Relaxed structures from a DFT study of the aqueous oxidation of the Si-H bond of SiH(SiH3)2-H (a cluster model of silicon) by Cl2; 3 further explicit waters, one-step oxidation

They can include metastable forms and fragments. Learned potentials proposed many of the starting structures.

The reactants' complex (2 Cl, 14 H, 3 O and 3 Si atoms, singlet), relaxed in B3LYP-D4 in a continuum of water:
22
pbc="F F F"
Si -1.679 -2.78 1.092
Si -1.777 -1.008 -0.446
Si -1.59 1.062 0.644
H -0.704 -1.149 -1.466
Cl 2.113 -1.272 0.358
Cl 1.756 -3.069 -0.633
O 2.56 0.828 1.537
O 1.955 2.619 -0.393
O 0.908 1.231 -2.523
H -1.659 -4.095 0.4
H -0.472 -2.671 1.95
H -2.88 -2.73 1.968
H -3.084 -1.061 -1.16
H -2.774 1.268 1.521
H -1.529 2.182 -0.332
H -0.371 1.099 1.49
H 2.746 3.066 -0.73
H 1.823 0.878 2.167
H 1.582 2.134 -1.169
H 2.34 1.502 0.839
H 0.647 0.331 -2.27
H 0.087 1.636 -2.845

The products' complex (2 Cl, 14 H, 3 O and 3 Si atoms, singlet), relaxed in B3LYP-D4 in a continuum of water:
22
pbc="F F F"
Si 0.563 -0.282 2.858
Si -0.474 -1.233 0.981
Si 0.763 -2.844 -0.194
H -0.574 2.663 0.985
Cl 1.83 0.354 -0.213
Cl -2.162 -2.326 1.787
O -0.098 2.772 0.145
O -0.003 0.339 -2.727
O -1.487 2.165 -1.856
H 1.975 -0.728 2.967
H 0.516 1.201 2.804
H -0.15 -0.717 4.092
H -1.158 -0.251 0.114
H 0.807 -2.536 -1.646
H 2.147 -2.937 0.335
H 0.121 -4.179 -0.03
H 0.574 2.044 0.131
H -0.956 2.475 -1
H 0.638 0.248 -1.977
H -0.448 -0.522 -2.791
H -0.914 1.387 -2.279
H -1.511 2.906 -2.487
